Relaxed structures from a DFT study of an adatom of Sn on free-standing monolayer 1T-SnS2

They can include metastable forms and reference structures, such as a clean host or a free molecule. Learned potentials proposed many of the starting structures, and made any amorphous part.

A slab (S72Sn37, charge +2), relaxed in r2SCAN+rVV10:
109
Lattice="21.931 0 0 -10.9655 18.9928 0 0 0 19" pbc="T T F"
S 3.721 4.254 7.123
S 14.556 4.255 7.144
S 9.139 13.642 7.143
S 5.482 1.05 7.208
S 1.805 1.074 7.218
S 9.141 1.05 7.223
S 12.797 1.052 7.223
S 16.468 1.076 7.234
S 0.008 4.186 7.213
S 7.33 4.22 7.19
S 10.953 4.22 7.2
S 18.262 4.186 7.224
S -1.83 7.366 7.22
S 1.825 7.384 7.199
S 5.496 7.398 7.185
S 9.141 7.385 7.194
S 12.784 7.396 7.2
S 16.448 7.382 7.214
S -3.654 10.548 7.232
S -0.004 10.55 7.227
S 7.307 10.537 7.194
S 10.973 10.536 7.199
S 3.655 10.554 7.213
S 14.621 10.551 7.223
S -5.485 13.72 7.237
S -1.828 13.717 7.242
S 1.829 13.723 7.236
S 5.485 13.721 7.218
S 12.792 13.717 7.218
S -7.327 16.888 7.229
S -3.658 16.878 7.237
S 0.006 16.88 7.241
S 3.672 16.891 7.239
S 7.342 16.887 7.234
S 10.933 16.885 7.228
S 20.101 1.051 7.252
Sn 1.959 3.239 8.546
Sn -1.827 3.195 8.649
Sn 5.526 3.171 8.649
Sn 16.317 3.239 8.567
Sn 3.683 6.363 8.643
Sn 9.138 15.673 8.568
Sn 9.138 3.165 8.679
Sn 12.751 3.171 8.668
Sn 7.32 6.334 8.659
Sn 10.956 6.334 8.67
Sn -3.666 6.354 8.685
Sn 0.011 6.354 8.675
Sn 14.593 6.362 8.664
Sn -5.483 9.505 8.691
Sn -1.827 9.504 8.695
Sn 1.829 9.505 8.679
Sn 5.484 9.493 8.671
Sn 9.138 9.484 8.667
Sn 12.792 9.493 8.683
Sn 7.295 12.619 8.662
Sn 10.981 12.619 8.664
Sn -7.302 12.654 8.694
Sn -3.652 12.662 8.708
Sn -0.003 12.662 8.706
Sn 3.647 12.654 8.69
Sn -9.122 15.804 8.693
Sn -5.474 15.821 8.704
Sn -1.827 15.822 8.712
Sn 1.819 15.82 8.71
Sn 5.466 15.803 8.698
Sn -10.937 18.975 8.654
Sn -7.283 18.988 8.685
Sn -3.646 18.987 8.691
Sn -0.009 18.987 8.699
Sn 3.628 18.988 8.701
Sn 7.283 18.975 8.663
S 3.631 2.137 10.103
S 7.303 2.112 10.147
S 14.645 2.136 10.123
S -1.824 5.249 10.137
S 1.839 5.241 10.098
S 16.44 5.242 10.116
S 5.476 5.272 10.113
S 9.135 5.276 10.138
S 12.796 5.273 10.13
S 3.654 8.432 10.138
S 7.309 8.437 10.134
S 10.963 8.438 10.142
S 5.485 11.604 10.148
S 9.137 11.607 10.128
S 7.345 14.775 10.12
S 10.932 14.778 10.119
S -9.159 17.952 10.144
S -0.049 2.082 10.206
S 10.967 2.112 10.156
S 18.33 2.082 10.213
S -3.655 8.429 10.161
S 0.004 8.428 10.153
S 14.622 8.435 10.153
S -5.484 11.602 10.168
S -1.827 11.598 10.173
S 1.83 11.599 10.162
S 12.79 11.607 10.155
S -7.32 14.774 10.168
S -3.659 14.772 10.178
S 0.003 14.77 10.179
S 3.664 14.77 10.171
S -5.491 17.945 10.164
S -1.83 17.939 10.171
S 1.834 17.942 10.175
S 5.507 17.949 10.155
S 9.141 17.997 10.216
Sn 20.11 1.059 11.877

A slab (S72Sn37, charge +2), relaxed in r2SCAN+rVV10:
109
Lattice="21.931 0 0 -10.9655 18.9928 0 0 0 19" pbc="T T F"
S 1.889 1.091 7.157
S 5.525 1.076 7.203
S 9.149 1.053 7.246
S 12.785 1.053 7.249
S 16.407 1.076 7.209
S 20.042 1.091 7.16
S 3.694 4.246 7.204
S 7.335 4.234 7.219
S 10.968 4.222 7.232
S 14.598 4.234 7.224
S 18.237 4.246 7.208
S 5.486 7.395 7.245
S 9.141 7.385 7.23
S 12.793 7.385 7.232
S 16.447 7.395 7.249
S 7.304 10.546 7.245
S 10.967 10.525 7.22
S 14.629 10.545 7.247
S 9.136 13.672 7.205
S 12.796 13.671 7.204
S 10.966 16.812 7.159
S 0 4.171 7.283
S -1.82 7.378 7.273
S 1.821 7.378 7.272
S -3.65 10.554 7.277
S 0 10.552 7.289
S 3.651 10.554 7.276
S -5.486 13.727 7.271
S -1.827 13.717 7.288
S 1.828 13.718 7.289
S 5.487 13.729 7.272
S -7.353 16.908 7.28
S -3.665 16.88 7.271
S 0.001 16.878 7.277
S 3.667 16.882 7.274
S 7.354 16.908 7.284
Sn 0.001 0.001 8.388
Sn 3.743 0.052 8.646
Sn 1.917 3.215 8.649
Sn 20.016 3.215 8.65
Sn 12.792 15.727 8.648
Sn 7.343 0.003 8.714
Sn 10.966 0 8.729
Sn 14.589 0.003 8.72
Sn 18.189 0.052 8.651
Sn 5.537 3.197 8.676
Sn 9.154 3.172 8.703
Sn 12.778 3.172 8.707
Sn 16.395 3.197 8.682
Sn 7.324 6.342 8.702
Sn 10.966 6.331 8.702
Sn 14.608 6.342 8.707
Sn -3.673 6.358 8.719
Sn 0.001 6.35 8.747
Sn 3.674 6.358 8.715
Sn -5.482 9.497 8.729
Sn 1.828 9.504 8.749
Sn 5.483 9.497 8.726
Sn 9.136 9.48 8.702
Sn 12.796 9.48 8.704
Sn 7.297 12.633 8.715
Sn 10.966 12.6 8.677
Sn 14.635 12.633 8.715
Sn -3.648 12.659 8.749
Sn 3.649 12.659 8.748
Sn 9.14 15.727 8.65
Sn -5.466 15.818 8.744
Sn -1.821 15.823 8.749
Sn 5.467 15.818 8.747
Sn -1.826 9.504 8.75
Sn 0.001 12.662 8.763
Sn 1.822 15.823 8.751
S 0.001 2.011 10.108
S 3.653 2.108 10.135
S 18.281 2.109 10.139
S 10.967 14.776 10.136
S -9.223 17.988 10.106
S 9.225 17.988 10.108
S 7.306 2.116 10.167
S 10.965 2.115 10.184
S 14.626 2.116 10.172
S -1.833 5.241 10.177
S 1.836 5.241 10.175
S 5.486 5.269 10.167
S 9.138 5.276 10.17
S 12.793 5.277 10.173
S 16.447 5.269 10.172
S -3.656 8.435 10.205
S 0.001 8.432 10.22
S 3.659 8.434 10.202
S 7.315 8.439 10.181
S 10.966 8.442 10.171
S 14.617 8.44 10.185
S -5.489 11.61 10.203
S -1.83 11.605 10.224
S 1.832 11.605 10.224
S 5.491 11.608 10.202
S 9.146 11.608 10.167
S 12.786 11.609 10.168
S -7.343 14.785 10.174
S -3.664 14.778 10.219
S 0 14.776 10.225
S 3.665 14.777 10.22
S 7.345 14.783 10.176
S -1.833 17.943 10.203
S 1.833 17.943 10.206
S -5.509 17.962 10.173
S 5.511 17.961 10.178
Sn 0.002 0 11.843

A slab (S72Sn37), relaxed in r2SCAN+rVV10:
109
Lattice="21.931 0 0 -10.9655 18.9928 0 0 0 19" pbc="T T F"
S 9.136 1.063 7.444
S 12.796 1.063 7.443
S 10.966 4.221 7.448
S -1.819 7.382 7.447
S 1.82 7.382 7.447
S 5.488 7.381 7.445
S 9.139 7.387 7.449
S 12.794 7.387 7.449
S 16.444 7.381 7.444
S 0.001 10.549 7.413
S 3.659 10.55 7.416
S -3.658 10.55 7.417
S 7.319 10.551 7.445
S 14.614 10.551 7.445
S -5.483 13.727 7.448
S -1.83 13.719 7.414
S 1.831 13.719 7.413
S 5.484 13.727 7.447
S -3.663 16.878 7.448
S 0 16.887 7.416
S 3.664 16.878 7.446
S 1.922 1.109 7.55
S 5.465 1.056 7.519
S 16.468 1.056 7.517
S 20.011 1.109 7.549
S 3.648 4.205 7.519
S 7.304 4.217 7.465
S 14.628 4.217 7.464
S 18.285 4.205 7.517
S 10.966 10.56 7.466
S 9.149 13.733 7.519
S 12.784 13.733 7.52
S 0.001 4.203 7.557
S 10.966 16.775 7.551
S -7.325 16.892 7.559
S 7.327 16.891 7.557
Sn 0.001 0.001 8.698
Sn 9.143 3.17 8.922
Sn 12.79 3.17 8.921
Sn 7.317 6.333 8.922
Sn 10.966 6.331 8.915
Sn 14.616 6.333 8.921
Sn -3.665 6.357 8.926
Sn 0.001 6.357 8.948
Sn 3.667 6.357 8.927
Sn -5.479 9.498 8.897
Sn -1.828 9.503 8.884
Sn 1.83 9.503 8.884
Sn 5.481 9.498 8.897
Sn 9.14 9.491 8.922
Sn 12.793 9.491 8.922
Sn -7.293 12.64 8.928
Sn 7.294 12.64 8.927
Sn -3.649 12.658 8.885
Sn 0.001 12.662 8.872
Sn 3.651 12.658 8.884
Sn -5.459 15.815 8.95
Sn -1.821 15.825 8.885
Sn 1.822 15.825 8.883
Sn 5.461 15.815 8.948
Sn -3.627 18.99 8.927
Sn 0.001 18.99 8.896
Sn 3.628 18.99 8.925
Sn 5.5 3.176 8.97
Sn 16.433 3.175 8.968
Sn 10.966 12.643 8.97
Sn -1.847 3.219 9.054
Sn 1.848 3.219 9.056
Sn -9.101 15.784 9.057
Sn 9.102 15.783 9.057
Sn -7.253 18.984 9.056
Sn 7.255 18.984 9.054
S -1.821 11.61 10.347
S 1.823 11.61 10.346
S 0.001 14.767 10.346
S 7.337 2.117 10.406
S 10.967 2.105 10.376
S 14.596 2.117 10.404
S 5.502 5.295 10.406
S 9.145 5.28 10.385
S 12.787 5.28 10.384
S 16.431 5.295 10.405
S -1.868 5.37 10.434
S 1.87 5.37 10.434
S 7.306 8.444 10.377
S 10.966 8.434 10.385
S 14.626 8.444 10.377
S -3.66 8.473 10.369
S 0.001 8.478 10.374
S 3.662 8.473 10.369
S -5.457 11.586 10.37
S 5.459 11.586 10.369
S 9.131 11.582 10.406
S 12.801 11.582 10.407
S -7.249 14.69 10.436
S 7.25 14.689 10.434
S -3.623 14.755 10.375
S 3.625 14.755 10.373
S -5.38 17.927 10.435
S -1.796 17.928 10.369
S 1.798 17.928 10.368
S 5.381 17.927 10.433
S 3.679 2.124 10.487
S 18.254 2.124 10.485
S 10.966 14.746 10.488
S 0 2.584 10.7
S -8.728 17.702 10.701
S 8.728 17.702 10.7
Sn 0 0.001 11.587

A slab (S72Sn37), relaxed in r2SCAN+rVV10:
109
Lattice="21.931 0 0 -10.9655 18.9928 0 0 0 19" pbc="T T F"
S 2.101 1.212 7.221
S 19.833 1.212 7.222
S 10.967 16.569 7.224
S 5.556 1.076 7.417
S 16.378 1.076 7.419
S 0.001 4.216 7.434
S 3.71 4.273 7.417
S 18.224 4.273 7.418
S 9.121 13.645 7.42
S 12.812 13.645 7.42
S -7.314 16.885 7.436
S 7.316 16.885 7.437
S 9.163 1.059 7.469
S 12.771 1.059 7.47
S 7.342 4.239 7.454
S 10.967 4.223 7.473
S 14.592 4.239 7.455
S -1.82 7.401 7.46
S 1.823 7.401 7.46
S 5.499 7.406 7.469
S 9.14 7.387 7.474
S 12.793 7.386 7.474
S 16.434 7.406 7.47
S 7.303 10.53 7.471
S 10.967 10.518 7.457
S 14.63 10.53 7.471
S -3.654 10.553 7.479
S 0.001 10.556 7.48
S 3.656 10.553 7.479
S -5.466 13.716 7.462
S -1.824 13.716 7.481
S 1.826 13.716 7.481
S 5.469 13.716 7.462
S -3.645 16.87 7.461
S 0.001 16.882 7.479
S 3.647 16.87 7.462
Sn 0.001 0.001 8.301
Sn 3.703 0.048 8.819
Sn 18.23 0.048 8.821
Sn 1.893 3.183 8.819
Sn 20.041 3.183 8.82
Sn 9.156 15.764 8.822
Sn 12.777 15.764 8.821
Sn 7.331 0.003 8.923
Sn 10.967 0.002 8.944
Sn 14.602 0.003 8.924
Sn 5.52 3.187 8.897
Sn 9.148 3.169 8.94
Sn 12.785 3.169 8.94
Sn 16.414 3.187 8.898
Sn -3.666 6.347 8.923
Sn 0.001 6.336 8.918
Sn 3.668 6.347 8.922
Sn 7.318 6.338 8.94
Sn 10.967 6.332 8.945
Sn 14.615 6.338 8.941
Sn -5.483 9.496 8.945
Sn -1.825 9.498 8.94
Sn 1.828 9.498 8.94
Sn 5.485 9.496 8.944
Sn 9.137 9.488 8.942
Sn 12.797 9.488 8.942
Sn -7.302 12.644 8.925
Sn 7.304 12.644 8.925
Sn 10.967 12.621 8.9
Sn -3.652 12.663 8.941
Sn 3.655 12.663 8.941
Sn -5.478 15.826 8.921
Sn -1.826 15.826 8.941
Sn 1.828 15.826 8.941
Sn 5.481 15.826 8.921
Sn 0.001 12.663 8.951
S 3.658 2.112 10.327
S 18.276 2.112 10.329
S 0.002 2.185 10.324
S 10.967 14.772 10.331
S -9.074 17.903 10.325
S 9.076 17.902 10.326
S 7.311 2.125 10.392
S 10.966 2.112 10.413
S 14.622 2.125 10.394
S -1.829 5.246 10.352
S 1.832 5.246 10.352
S 5.495 5.269 10.392
S 9.139 5.276 10.408
S 12.795 5.276 10.408
S 16.438 5.269 10.393
S -3.653 8.441 10.407
S 0.001 8.432 10.403
S 3.656 8.44 10.406
S 7.312 8.441 10.414
S 10.967 8.442 10.409
S 14.621 8.441 10.414
S -5.482 11.608 10.408
S -1.83 11.605 10.413
S 1.833 11.605 10.413
S 5.484 11.608 10.408
S 9.151 11.601 10.395
S 12.783 11.601 10.395
S -7.337 14.786 10.354
S -3.663 14.778 10.405
S 0.001 14.777 10.413
S 3.665 14.778 10.405
S 7.34 14.786 10.355
S -1.828 17.939 10.406
S 1.83 17.939 10.407
S -5.507 17.957 10.353
S 5.509 17.957 10.354
Sn 0.002 0.001 11.779

A slab (S72Sn37), relaxed in r2SCAN+rVV10:
109
Lattice="21.931 0 0 -10.9655 18.9928 0 0 0 19" pbc="T T F"
S 1.831 1.029 7.203
S 9.134 1.04 7.248
S 16.428 1.028 7.216
S 20.094 1.049 7.226
S 5.488 1.051 7.232
S 12.776 1.051 7.245
S -0.02 4.235 7.201
S 7.312 4.222 7.234
S 10.954 4.221 7.239
S 14.551 4.25 7.195
S 18.279 4.235 7.204
S 3.71 4.252 7.186
S -1.835 7.372 7.236
S 1.828 7.392 7.23
S 5.485 7.387 7.235
S 9.132 7.383 7.24
S 12.778 7.385 7.237
S 16.433 7.39 7.232
S 7.305 10.542 7.242
S 10.956 10.54 7.24
S -3.668 10.557 7.246
S 0 10.558 7.249
S 3.641 10.556 7.248
S 14.621 10.553 7.243
S 9.129 13.643 7.201
S -5.486 13.704 7.249
S 5.472 13.705 7.248
S 12.788 13.702 7.237
S -7.327 16.883 7.241
S 7.278 16.877 7.219
S 10.979 16.877 7.211
S -1.833 13.714 7.256
S 1.818 13.707 7.259
S -3.65 16.879 7.251
S -0.014 16.879 7.259
S 3.658 16.883 7.258
Sn -1.835 3.211 8.606
Sn 1.915 3.216 8.617
Sn 16.347 3.215 8.627
Sn 9.13 15.715 8.633
Sn -10.929 18.964 8.61
Sn 7.261 18.964 8.619
Sn 5.504 3.163 8.695
Sn 9.131 3.16 8.714
Sn 12.758 3.163 8.705
Sn 0.004 6.347 8.696
Sn 7.309 6.33 8.709
Sn 10.953 6.33 8.711
Sn 14.599 6.35 8.699
Sn 18.258 6.347 8.698
Sn 3.663 6.351 8.694
Sn -1.835 9.497 8.711
Sn 1.821 9.5 8.712
Sn 5.475 9.493 8.716
Sn 9.131 9.486 8.713
Sn 12.787 9.493 8.713
Sn 16.441 9.5 8.709
Sn 7.291 12.633 8.71
Sn 10.971 12.634 8.705
Sn -3.66 12.659 8.719
Sn -0.009 12.659 8.724
Sn 3.642 12.654 8.723
Sn 14.62 12.654 8.712
Sn -5.486 15.821 8.715
Sn -1.835 15.821 8.725
Sn 1.817 15.821 8.729
Sn 5.464 15.804 8.72
Sn 12.798 15.804 8.705
Sn -7.294 18.988 8.7
Sn -3.656 18.985 8.713
Sn -0.014 18.985 8.721
Sn 3.625 18.988 8.717
S -1.834 5.251 10.143
S -9.162 17.946 10.148
S -0.066 2.074 10.172
S 3.673 2.107 10.152
S 7.296 2.106 10.179
S 10.963 2.107 10.185
S 14.587 2.109 10.166
S 18.333 2.074 10.179
S 1.833 5.294 10.151
S 5.473 5.271 10.162
S 9.13 5.281 10.179
S 12.787 5.273 10.168
S 16.43 5.297 10.157
S -3.673 8.427 10.179
S 0.003 8.426 10.179
S 3.643 8.43 10.178
S 7.311 8.431 10.18
S 10.952 8.433 10.18
S 14.618 8.433 10.178
S -5.49 11.602 10.184
S -1.836 11.606 10.187
S 1.818 11.6 10.19
S 5.478 11.605 10.188
S 9.133 11.602 10.172
S 12.786 11.607 10.181
S 7.291 14.744 10.171
S 10.975 14.745 10.164
S -7.331 14.763 10.183
S -3.659 14.764 10.189
S -0.014 14.764 10.195
S 3.661 14.762 10.197
S -5.494 17.948 10.182
S -1.837 17.933 10.19
S 1.822 17.949 10.195
S 5.495 17.946 10.162
S 9.134 18.007 10.183
Sn 20.103 1.058 11.814

A slab (S72Sn37, net moment 2 μB), relaxed in r2SCAN+rVV10:
109
Lattice="21.931 0 0 -10.9655 18.9928 0 0 0 19" pbc="T T F"
S 1.831 1.07 7.221
S 5.493 1.062 7.237
S 9.141 1.058 7.248
S 12.796 1.065 7.24
S 16.445 1.073 7.222
S 20.115 1.081 7.236
S 0.006 4.217 7.226
S 7.326 4.221 7.234
S 10.959 4.224 7.237
S 18.277 4.221 7.228
S 3.718 4.254 7.18
S 14.566 4.25 7.187
S -1.828 7.389 7.246
S 1.836 7.403 7.238
S 5.494 7.403 7.235
S 9.144 7.394 7.241
S 12.786 7.402 7.238
S 16.45 7.403 7.24
S 7.314 10.538 7.24
S 10.971 10.535 7.241
S 5.488 13.723 7.244
S 9.141 13.656 7.189
S 12.801 13.72 7.245
S 7.318 16.867 7.226
S 10.969 16.869 7.229
S -3.655 10.551 7.256
S 0.005 10.554 7.255
S 3.656 10.551 7.25
S 14.627 10.552 7.253
S -5.48 13.722 7.256
S -1.823 13.725 7.258
S 1.827 13.723 7.255
S -7.317 16.877 7.25
S -3.649 16.878 7.255
S 0.001 16.877 7.255
S 3.672 16.884 7.251
Sn -1.824 3.212 8.64
Sn 1.937 3.228 8.606
Sn 16.346 3.227 8.614
Sn 9.142 15.707 8.617
Sn -10.928 18.975 8.636
Sn 7.279 18.976 8.635
Sn 14.604 0 8.713
Sn 5.518 3.17 8.694
Sn 9.141 3.166 8.715
Sn 12.764 3.17 8.7
Sn 7.32 6.336 8.71
Sn 10.963 6.335 8.713
Sn -3.662 6.357 8.71
Sn 0.012 6.357 8.711
Sn 3.676 6.359 8.696
Sn 14.607 6.358 8.7
Sn -5.48 9.507 8.719
Sn -1.825 9.506 8.722
Sn 1.831 9.508 8.717
Sn 5.486 9.498 8.717
Sn 9.142 9.49 8.715
Sn 12.797 9.497 8.72
Sn 7.301 12.633 8.703
Sn 10.983 12.633 8.705
Sn -7.301 12.659 8.722
Sn -3.651 12.665 8.726
Sn 0.001 12.666 8.726
Sn 3.653 12.661 8.719
Sn -9.121 15.809 8.717
Sn -5.475 15.825 8.723
Sn -1.824 15.827 8.726
Sn 1.829 15.827 8.723
Sn 5.476 15.813 8.717
Sn -7.287 18.99 8.711
Sn -3.646 18.99 8.715
Sn -0.002 18.99 8.718
S 3.657 2.134 10.15
S -0.048 2.098 10.204
S 7.307 2.115 10.181
S 10.973 2.119 10.184
S 14.623 2.131 10.155
S 18.334 2.109 10.204
S -1.828 5.25 10.162
S 1.843 5.263 10.152
S 5.48 5.268 10.163
S 9.141 5.274 10.182
S 12.796 5.268 10.169
S 16.445 5.266 10.156
S -3.658 8.441 10.19
S 0.008 8.444 10.19
S 3.654 8.441 10.183
S 7.315 8.445 10.183
S 10.964 8.442 10.185
S 14.627 8.443 10.187
S -5.482 11.601 10.195
S -1.823 11.604 10.195
S 1.828 11.601 10.193
S 5.491 11.604 10.188
S 9.139 11.603 10.173
S 12.795 11.604 10.191
S -7.317 14.776 10.194
S -3.652 14.778 10.195
S 0.002 14.777 10.195
S 3.67 14.779 10.193
S 7.323 14.771 10.159
S 10.96 14.774 10.16
S -9.153 17.941 10.165
S -5.482 17.942 10.19
S -1.827 17.934 10.191
S 1.838 17.943 10.191
S 5.498 17.941 10.167
S 9.146 17.993 10.214
Sn 20.106 1.054 11.82

A slab (S72Sn37, charge +1, net moment 1 μB), relaxed in r2SCAN+rVV10:
109
Lattice="21.931 0 0 -10.9655 18.9928 0 0 0 19" pbc="T T F"
S 9.136 1.048 7.225
S 1.82 1.054 7.215
S 5.484 1.054 7.221
S 12.789 1.054 7.22
S 16.451 1.058 7.217
S 20.099 1.055 7.242
S -0.007 4.217 7.217
S 7.317 4.222 7.207
S 10.954 4.222 7.206
S 18.272 4.215 7.218
S 3.707 4.252 7.167
S 14.561 4.253 7.163
S -1.831 7.369 7.237
S 1.825 7.389 7.222
S 5.486 7.392 7.207
S 9.135 7.386 7.205
S 12.784 7.393 7.206
S 16.446 7.388 7.221
S 7.304 10.542 7.205
S 10.966 10.542 7.205
S -3.658 10.553 7.238
S -0.003 10.554 7.238
S 3.646 10.555 7.225
S 14.624 10.555 7.225
S -5.484 13.715 7.237
S -1.83 13.717 7.243
S 1.823 13.716 7.237
S 5.478 13.716 7.219
S 9.135 13.651 7.16
S 12.792 13.716 7.219
S -7.327 16.89 7.235
S -3.655 16.882 7.237
S -0.004 16.881 7.237
S 3.666 16.89 7.234
S 7.313 16.887 7.216
S 10.956 16.885 7.216
Sn -1.831 3.208 8.633
Sn 1.929 3.225 8.602
Sn 16.336 3.229 8.598
Sn 9.135 15.699 8.594
Sn -10.932 18.971 8.631
Sn 7.271 18.972 8.633
Sn 3.677 -0.001 8.696
Sn 14.593 -0.001 8.696
Sn 5.513 3.169 8.674
Sn 9.135 3.165 8.685
Sn 12.756 3.17 8.672
Sn 7.314 6.335 8.676
Sn 10.956 6.335 8.676
Sn -3.669 6.353 8.7
Sn 0.009 6.352 8.698
Sn 3.672 6.357 8.674
Sn 14.598 6.358 8.673
Sn -5.486 9.504 8.696
Sn -1.831 9.502 8.706
Sn 1.825 9.505 8.696
Sn 5.48 9.496 8.684
Sn 9.135 9.488 8.675
Sn 12.79 9.496 8.684
Sn 7.294 12.629 8.671
Sn 10.976 12.63 8.67
Sn -7.306 12.657 8.695
Sn -3.656 12.663 8.708
Sn -0.005 12.663 8.708
Sn 3.645 12.657 8.694
Sn -9.127 15.806 8.697
Sn -5.48 15.824 8.705
Sn -1.831 15.825 8.708
Sn 1.819 15.824 8.705
Sn 5.467 15.807 8.695
Sn -3.651 18.989 8.695
Sn -0.01 18.989 8.695
S 3.659 2.122 10.137
S 14.614 2.124 10.135
S 1.838 5.276 10.138
S 5.48 5.276 10.138
S 9.135 5.281 10.147
S 12.791 5.275 10.136
S 16.43 5.272 10.136
S 7.313 8.439 10.146
S 10.958 8.439 10.146
S 9.136 11.608 10.134
S 7.32 14.762 10.133
S 10.952 14.761 10.133
S -9.161 17.947 10.148
S 5.501 17.949 10.147
S -0.058 2.078 10.194
S 7.304 2.112 10.157
S 10.967 2.112 10.156
S 18.325 2.079 10.195
S -1.832 5.253 10.15
S -3.667 8.433 10.172
S 0.004 8.433 10.172
S 3.652 8.438 10.157
S 14.618 8.437 10.157
S -5.488 11.606 10.17
S -1.831 11.607 10.177
S 1.827 11.606 10.17
S 5.484 11.609 10.155
S 12.786 11.609 10.155
S -7.325 14.769 10.171
S -3.658 14.771 10.176
S -0.003 14.772 10.176
S 3.664 14.77 10.17
S -5.489 17.947 10.171
S -1.83 17.94 10.17
S 1.828 17.948 10.17
S 9.135 17.997 10.193
Sn 20.098 1.052 11.84

A slab (S72Sn37, charge +1, net moment 1 μB), relaxed in r2SCAN+rVV10:
109
Lattice="21.931 0 0 -10.9655 18.9928 0 0 0 19" pbc="T T F"
S 1.971 1.138 7.184
S 19.962 1.138 7.181
S 10.966 16.718 7.185
S 5.532 1.079 7.301
S 9.153 1.06 7.349
S 12.778 1.06 7.347
S 16.401 1.078 7.297
S 0.002 4.194 7.348
S 7.339 4.238 7.336
S 14.593 4.238 7.332
S 3.7 4.252 7.302
S 18.233 4.252 7.297
S -1.819 7.387 7.349
S 16.438 7.398 7.348
S 10.966 10.52 7.337
S 9.134 13.663 7.303
S 12.798 13.664 7.303
S -7.333 16.897 7.35
S 3.66 16.876 7.349
S 7.336 16.896 7.348
S 10.965 4.224 7.352
S 1.823 7.386 7.351
S 5.495 7.398 7.352
S 9.14 7.386 7.355
S 12.791 7.386 7.353
S 7.307 10.537 7.353
S 14.625 10.537 7.35
S -3.655 10.552 7.358
S 0.001 10.55 7.36
S 3.658 10.551 7.36
S -5.479 13.724 7.352
S -1.829 13.718 7.36
S 1.83 13.718 7.36
S 5.481 13.723 7.352
S -3.659 16.877 7.351
S 0 16.884 7.357
Sn 0.001 0 8.349
Sn 3.723 0.048 8.727
Sn 18.21 0.048 8.723
Sn 1.903 3.2 8.727
Sn 20.031 3.2 8.723
Sn 9.147 15.746 8.727
Sn 12.786 15.746 8.728
Sn 7.335 0.003 8.808
Sn 10.966 0.001 8.821
Sn 14.598 0.002 8.804
Sn 5.528 3.192 8.782
Sn 9.151 3.17 8.82
Sn 12.782 3.17 8.817
Sn 16.405 3.192 8.777
Sn 0.001 6.344 8.82
Sn 7.321 6.34 8.823
Sn 10.966 6.331 8.828
Sn 14.612 6.34 8.818
Sn -3.668 6.351 8.805
Sn 3.67 6.351 8.809
Sn -5.482 9.497 8.823
Sn -1.826 9.501 8.823
Sn 1.828 9.501 8.824
Sn 5.484 9.497 8.827
Sn 9.136 9.484 8.823
Sn 12.797 9.484 8.822
Sn -7.299 12.641 8.809
Sn 7.301 12.64 8.81
Sn 10.966 12.611 8.783
Sn -3.65 12.661 8.824
Sn 0.001 12.662 8.829
Sn 3.652 12.661 8.825
Sn -5.471 15.822 8.821
Sn -1.823 15.825 8.823
Sn 1.825 15.825 8.822
Sn 5.473 15.822 8.82
S -0.001 2.077 10.189
S 3.652 2.109 10.222
S 18.279 2.109 10.217
S 10.966 14.777 10.223
S -9.168 17.956 10.191
S 9.168 17.957 10.189
S 7.306 2.118 10.274
S 10.967 2.109 10.291
S 14.627 2.118 10.27
S -1.829 5.242 10.252
S 1.829 5.242 10.255
S 5.487 5.268 10.275
S 9.137 5.274 10.292
S 12.798 5.274 10.289
S 16.446 5.268 10.27
S -3.652 8.439 10.288
S 0 8.434 10.293
S 3.653 8.439 10.292
S 7.31 8.442 10.296
S 10.967 8.444 10.292
S 14.624 8.442 10.292
S -5.482 11.61 10.29
S -1.829 11.606 10.294
S 1.83 11.606 10.295
S 5.484 11.611 10.292
S 9.148 11.609 10.276
S 12.786 11.608 10.275
S -7.34 14.789 10.256
S -3.66 14.776 10.293
S 0.002 14.776 10.294
S 3.662 14.777 10.292
S 7.341 14.789 10.256
S -1.829 17.937 10.289
S 1.832 17.938 10.287
S -5.511 17.957 10.255
S 5.512 17.958 10.252
Sn 0 0.001 11.819
